Relaxed structures: P21/c Ba2Bi2O5(10-1) on R-3m Sb2Te3(0001)

1 cell of Ba2Bi2O5(10-1) on 4 of Sb2Te3(0001), with [010] along [10-10]; the film is strained by −0.7% and −1.7% in the plane and +1.6% along its normal. The learned potential PET-MAD placed the film on the substrate, for up to three pairs of terminations. DFT then relaxed up to 6 Å on each side of the interface, with the rest of the substrate held and the rest of the film rigid, and the same atoms of each slab alone.

The interface (16 Ba, 16 Bi, 40 O, 24 Sb and 36 Te atoms), relaxed in r2SCAN+rVV10:
132
Lattice="0 7.4168 0 -8.5641 0 0 0 0 64" pbc="T T F"
Te -8.559 0 6.737
Te -4.277 0 6.737
Te -6.418 3.709 6.737
Te -2.136 3.709 6.737
Sb -6.419 1.239 8.428
Sb -2.137 1.239 8.428
Sb -8.56 4.948 8.428
Sb -4.278 4.948 8.428
Te -8.562 2.474 10.401
Te -4.28 2.474 10.401
Te -6.421 6.183 10.401
Te -2.139 6.183 10.401
Sb -4.282 0 12.368
Sb 0 0 12.368
Sb -6.423 3.708 12.368
Sb -2.141 3.708 12.368
Te -6.423 1.236 14.069
Te -2.141 1.236 14.069
Te -4.282 4.944 14.069
Te 0 4.944 14.069
Te -4.282 2.472 17.098
Te 0 2.472 17.098
Te -6.423 6.181 17.098
Te -2.141 6.181 17.098
Sb -4.282 0 18.799
Sb 0 0 18.799
Sb -6.423 3.708 18.799
Sb -2.141 3.708 18.799
Te -6.423 1.236 20.773
Te -2.141 1.236 20.773
Te -4.282 4.944 20.773
Te 0 4.944 20.773
Sb -4.282 2.472 22.747
Sb 0 2.472 22.747
Sb -6.423 6.181 22.747
Sb -2.141 6.181 22.747
Te -4.282 0 24.448
Te 0 0 24.448
Te -6.423 3.708 24.448
Te -2.141 3.708 24.448
Te -6.423 1.236 27.477
Te -2.141 1.236 27.477
Te -4.282 4.944 27.477
Te 0 4.944 27.477
Sb -4.282 2.472 29.178
Sb 0 2.472 29.178
Sb -6.423 6.181 29.178
Sb -2.141 6.181 29.178
Te -4.289 0.002 31.189
Te -6.441 3.689 31.173
Te -2.133 3.699 31.153
Te -0.004 7.409 31.185
Sb -0.016 4.89 33.093
Sb -4.327 4.991 33.135
Sb -6.446 1.193 33.214
Sb -2.156 1.229 33.212
Te -2.18 6.176 34.837
Te -4.292 2.483 34.887
Te -0.013 2.457 34.909
Te -6.438 6.132 34.873
Ba -4.444 7.315 37.752
O -7.062 6.481 37.912
Bi -0.308 5.484 38.052
O -4.167 4.97 38.267
O -1.796 0.155 38.423
O -8.157 3.713 38.919
Bi -3.155 3.365 38.989
Ba -7.807 1.264 39.188
O -4.845 2.139 39.197
Ba -6.114 4.806 40.107
O -0.386 5.971 40.201
Bi -2.157 7.076 40.486
O -5.983 7.301 40.75
O -3.353 4.133 40.95
O -1.05 1.214 41.272
Bi -4.875 1.427 41.534
O -6.613 2.56 41.795
Ba -0.727 3.699 41.756
O -1.941 6.183 42.832
Ba -7.801 7.377 42.814
Bi -3.716 5.126 43.069
O -7.557 4.899 43.3
O -5.106 0.521 43.592
O -2.651 3.555 43.882
Bi -6.491 3.325 44.109
Ba -2.438 1.069 44.318
O -8.262 2.244 44.384
Ba -0.869 4.776 45.424
O -3.599 5.93 45.37
Bi -5.351 7.042 45.66
O -0.676 7.271 45.871
O -6.758 4.224 46.174
O -4.281 1.183 46.475
Bi -8.16 1.409 46.678
Ba -4.075 3.676 46.92
O -1.342 2.532 46.972
O -5.247 6.208 47.949
Ba -2.507 7.386 48.019
Bi -7.017 5.126 48.23
O -2.294 4.899 48.461
O -8.407 0.521 48.752
O -5.952 3.555 49.042
Bi -1.228 3.325 49.27
Ba -5.739 1.069 49.478
O -2.999 2.244 49.544
O -6.901 5.93 50.53
Ba -4.17 4.776 50.585
Bi -0.088 7.042 50.821
O -3.977 7.271 51.031
O -1.495 4.224 51.334
O -7.582 1.183 51.635
Bi -2.897 1.409 51.839
O -4.643 2.532 52.133
Ba -7.376 3.676 52.08
O -8.547 6.274 53.125
Ba -5.852 0.002 53.181
Bi -1.711 5.12 53.405
O -5.575 4.931 53.674
O -3.204 0.362 53.929
O -0.576 3.592 54.188
Bi -4.419 3.408 54.476
Ba -0.47 1.094 54.811
O -6.152 2.234 54.795
Ba -7.32 4.97 55.756
O -1.779 5.833 55.756
Bi -3.449 7.09 55.918
O -7.047 0.012 56.084
O -4.727 3.97 56.513
O -2.418 1.292 56.599
Bi -6.313 1.765 56.931
O -8.098 2.783 57.032
Ba -2.081 3.585 57.209

The strained slab of P21/c Ba2Bi2O5(10-1) alone (16 Ba, 16 Bi and 40 O atoms), relaxed in r2SCAN+rVV10:
72
Lattice="0 7.4168 0 -8.5641 0 0 0 0 33.6" pbc="T T F"
Ba -4.532 7.277 7.081
O -7.06 6.497 7.228
Bi -0.288 5.483 7.336
O -4.166 4.969 7.64
O -1.857 0.213 7.757
O -8.135 3.711 8.176
Bi -3.158 3.349 8.347
Ba -7.842 1.258 8.528
O -4.847 2.118 8.506
Ba -6.135 4.783 9.447
O -0.419 5.947 9.481
Bi -2.182 7.07 9.784
O -5.997 7.282 10.064
O -3.383 4.081 10.311
O -1.068 1.198 10.6
Bi -4.888 1.405 10.86
O -6.631 2.535 11.117
Ba -0.741 3.69 11.095
Ba -7.816 7.363 12.143
O -1.935 6.156 12.166
Bi -3.716 5.111 12.399
O -7.557 4.884 12.63
O -5.106 0.506 12.922
O -2.652 3.54 13.212
Bi -6.492 3.31 13.439
Ba -2.438 1.054 13.648
O -8.263 2.229 13.714
O -3.6 5.915 14.7
Ba -0.869 4.761 14.754
Bi -5.352 7.027 14.99
O -0.676 7.256 15.2
O -6.759 4.209 15.504
O -4.282 1.168 15.805
Bi -8.161 1.394 16.009
Ba -4.075 3.662 16.25
O -1.343 2.517 16.302
O -5.247 6.193 17.279
Ba -2.508 7.371 17.348
Bi -7.018 5.111 17.56
O -2.294 4.884 17.791
O -8.407 0.506 18.082
O -5.953 3.54 18.372
Bi -1.228 3.31 18.6
Ba -5.74 1.054 18.808
O -3 2.229 18.874
Ba -4.17 4.761 19.915
O -6.901 5.915 19.86
Bi -0.089 7.027 20.151
O -3.978 7.256 20.361
O -1.496 4.209 20.664
O -7.583 1.168 20.965
Bi -2.898 1.394 21.169
Ba -7.377 3.662 21.41
O -4.644 2.517 21.463
O -8.547 6.259 22.455
Ba -5.852 7.404 22.511
Bi -1.712 5.105 22.734
O -5.575 4.916 23.004
O -3.205 0.347 23.259
O -0.576 3.577 23.518
Bi -4.42 3.393 23.806
Ba -0.471 1.079 24.141
O -6.153 2.22 24.125
Ba -7.321 4.955 25.086
O -1.779 5.819 25.086
Bi -3.45 7.075 25.248
O -7.048 7.414 25.414
O -4.728 3.955 25.843
O -2.419 1.277 25.929
Bi -6.314 1.75 26.26
O -8.099 2.768 26.363
Ba -2.081 3.57 26.539
